Relaxed structures: P-62m Pd2Si(11-21) on P-62m Pd2Ge(11-21)

1 cell of Pd2Si(11-21) on 1 of Pd2Ge(11-21), with [2-1-1-3] along [1-213]; the film is strained by +3.1% and +1.4% in the plane and −2.0% along its normal. The learned potential PET-MAD placed the film on the substrate, for up to three pairs of terminations. DFT then relaxed up to 6 Å on each side of the interface, with the rest of the substrate held and the rest of the film rigid, and the same atoms of each slab alone.

The interface (15 Ge, 60 Pd and 15 Si atoms), relaxed in r2SCAN+rVV10:
90
Lattice="7.5238 0 0 1.3411 7.4033 0 0 0 35.84" pbc="T T F"
Ge 1.754 6.913 6.726
Pd 3.287 5.077 6.937
Pd 5.591 0.021 7.299
Pd 7.864 1.909 7.299
Pd 5.079 2.944 7.367
Ge 2.545 2.882 7.726
Ge 5.58 5.43 7.73
Pd 2.719 0.235 7.826
Pd 8.149 4.775 7.828
Ge 6.204 1.598 9.108
Pd 1.607 7.089 9.233
Pd 3.791 2.05 9.719
Pd 6.17 4.051 9.724
Pd 3.403 4.923 9.679
Pd 1.003 2.395 10.06
Pd 6.337 6.848 10.059
Ge 2.419 0.101 10.352
Ge 8.336 5.048 10.354
Ge 4.568 3.539 11.539
Pd 6.172 1.619 11.595
Pd 2.18 3.987 12.096
Pd 4.553 5.968 12.096
Pd 1.794 6.861 12.052
Pd 3.408 1.388 12.483
Pd 6.891 4.298 12.483
Ge 0.824 2.004 12.697
Ge 6.724 6.966 12.692
Ge 2.95 5.481 13.944
Pd 4.531 3.541 14.036
Pd 6.424 1.414 14.459
Pd 8.085 5.951 14.476
Pd 1.624 0.503 14.556
Pd 1.731 3.326 14.82
Pd 5.271 6.17 14.919
Ge 3.847 1.407 15.033
Ge 6.75 3.914 15.084
Ge 8.862 7.392 16.389
Pd 2.888 5.415 16.453
Pd 5.146 0.516 16.889
Pd 4.857 3.348 16.888
Pd 7.521 2.406 16.999
Pd 7.599 5.27 17.173
Ge 2.308 3.182 17.269
Pd 2.258 0.608 17.476
Ge 5.123 5.84 17.471
Si 5.864 1.93 18.77
Pd 8.671 7.263 18.976
Pd 3.545 2.505 19.264
Si 0.894 4.856 19.35
Pd 3.3 5.392 19.328
Pd 6.01 4.34 19.391
Pd 5.805 7.273 19.475
Pd 0.612 2.456 19.814
Si 2.108 0.403 19.921
Si 4.224 3.905 21.163
Pd 5.709 1.712 21.274
Si 7.047 6.511 21.304
Pd 1.807 4.459 21.507
Pd 1.771 7.339 21.721
Pd 2.841 1.827 21.798
Pd 4.468 6.366 21.774
Pd 6.452 4.321 22.183
Si 0.462 2.36 22.275
Si 4.182 0.881 23.517
Si 2.549 5.859 23.52
Pd 4.023 3.643 23.622
Pd 7.462 6.482 23.709
Pd 1.56 1.007 24.111
Pd 6.315 1.91 24.077
Pd 1.165 3.888 24.078
Si 6.299 4.343 24.638
Pd 4.702 6.254 24.59
Si 7.101 0.369 25.725
Si 2.545 2.85 25.727
Pd 4.46 1.082 25.993
Pd 2.313 5.571 25.997
Pd 7.405 3.012 26.422
Pd 4.644 3.895 26.37
Pd 7.037 5.894 26.371
Pd 1.708 0.834 26.789
Si 4.636 6.34 27.028
Pd 6.746 0.377 28.162
Si 5.309 2.5 28.228
Pd 2.602 3.203 28.161
Si 8.299 4.997 28.225
Pd 3.838 0.629 28.702
Pd 5.755 4.999 28.652
Pd 2.879 6.108 28.706
Si 1.49 1.099 29.15
Pd 7.51 2.9 29.157

The strained slab of P-62m Pd2Si(11-21) alone (30 Pd and 15 Si atoms), relaxed in r2SCAN+rVV10:
45
Lattice="7.5238 0 0 1.3411 7.4033 0 0 0 23.04" pbc="T T F"
Si 5.557 2.127 6.51
Pd 8.372 7.292 6.549
Pd 3.255 2.822 6.569
Si 0.945 4.847 6.567
Pd 4.221 0.141 6.822
Pd 5.963 4.614 6.794
Pd 3.196 5.662 6.85
Si 1.903 0.646 6.987
Pd 7.869 2.541 7.185
Si 4.171 3.996 8.444
Si 7.064 6.31 8.392
Pd 5.706 1.399 8.836
Pd 1.714 4.415 8.836
Pd 2.832 1.811 9.073
Pd 1.891 7.274 9.082
Pd 4.638 6.372 9.18
Pd 6.421 4.167 9.529
Si 0.468 2.292 9.634
Si 4.144 0.902 10.854
Pd 3.978 3.674 10.925
Si 2.533 5.838 10.863
Pd 7.353 6.495 10.919
Pd 6.293 1.924 11.421
Pd 1.142 3.902 11.422
Pd 1.538 1.02 11.454
Pd 4.679 6.267 11.934
Si 6.277 4.357 11.982
Si 7.079 0.383 13.069
Si 2.523 2.864 13.071
Pd 4.437 1.096 13.337
Pd 2.29 5.585 13.341
Pd 4.622 3.909 13.714
Pd 7.015 5.907 13.714
Pd 7.383 3.026 13.766
Pd 1.686 0.848 14.132
Si 4.614 6.353 14.371
Pd 6.724 0.391 15.505
Pd 2.58 3.216 15.505
Si 5.287 2.514 15.572
Si 8.277 5.011 15.569
Pd 3.815 0.642 16.045
Pd 5.733 5.013 15.996
Pd 2.857 6.122 16.049
Si 1.468 1.113 16.494
Pd 7.488 2.913 16.501
